Relaxed structures from a DFT study of gaseous Ti(OEt)3; name: triethoxotitanium

They can include metastable forms and fragments. An ion may have rearranged or come apart. Learned potentials proposed many of the starting structures.

The neutral form of Ti(OEt)3 (6 C, 15 H, 3 O and 1 Ti atoms, doublet), relaxed in ωB97X-D3(BJ):
25
pbc="F F F"
Ti -0.067 -0.403 0.533
C 0.049 2.125 -2.243
C -0.162 2.471 -0.776
O -0.146 1.324 0.031
H 0.034 3.035 -2.866
H 1.02 1.623 -2.385
H -0.741 1.446 -2.599
H 0.626 3.164 -0.429
H -1.13 2.99 -0.641
C -0.233 -1.908 -3.13
C -0.013 -2.597 -1.79
O -0.042 -1.68 -0.732
H 0.548 -1.152 -3.309
H -1.212 -1.402 -3.148
H -0.206 -2.64 -3.954
H 0.961 -3.12 -1.787
H -0.791 -3.365 -1.624
C 0.256 0.744 4.101
C 0.125 -0.711 3.675
O 0.025 -0.836 2.283
H 1.155 1.199 3.654
H -0.62 1.325 3.77
H 0.334 0.826 5.198
H -0.769 -1.166 4.141
H 1 -1.291 4.025

The cation of Ti(OEt)3 (6 C, 15 H, 3 O and 1 Ti atoms, charge +1, singlet), relaxed in ωB97X-D3(BJ):
25
pbc="F F F"
Ti 1.243 -0.111 -0.035
C -0.145 3.091 0.812
C 0.51 2.845 -0.531
O 0.982 1.49 -0.634
H -0.493 4.134 0.866
H -1.017 2.435 0.954
H 0.565 2.926 1.637
H -0.189 2.998 -1.368
H 1.386 3.492 -0.69
C -0.576 -0.78 -3.058
C 0.046 -1.897 -2.247
O 0.713 -1.381 -1.081
H 0.188 -0.066 -3.404
H -1.332 -0.237 -2.469
H -1.074 -1.201 -3.944
H 0.806 -2.45 -2.82
H -0.704 -2.617 -1.886
C -0.534 -2.211 2.286
C 0.262 -1.009 2.75
O 0.881 -0.338 1.639
H -1.343 -1.91 1.602
H 0.112 -2.943 1.776
H -0.992 -2.707 3.154
H 1.076 -1.292 3.435
H -0.369 -0.262 3.255

The anion of Ti(OEt)3 (6 C, 15 H, 3 O and 1 Ti atoms, charge -1, singlet), relaxed in ωB97X-D3(BJ):
25
pbc="F F F"
Ti -0.46 -0.645 0.518
C 1.41 1.841 -1.907
C 1.112 1.994 -0.415
O 0.43 0.91 0.093
H 2.017 0.937 -2.08
H 1.959 2.717 -2.299
H 0.471 1.729 -2.472
H 2.072 2.137 0.13
H 0.526 2.927 -0.261
C -0.293 -1.59 -3.074
C -0.928 -2.49 -2.013
O -0.869 -1.94 -0.75
H 0.766 -1.406 -2.829
H -0.804 -0.614 -3.097
H -0.351 -2.048 -4.079
H -0.416 -3.478 -2.029
H -1.986 -2.687 -2.299
C -0.221 0.897 3.68
C -0.94 -0.449 3.58
O -0.97 -0.945 2.291
H -0.718 1.641 3.037
H -0.211 1.271 4.721
H 0.818 0.799 3.325
H -1.976 -0.33 3.97
H -0.438 -1.174 4.26
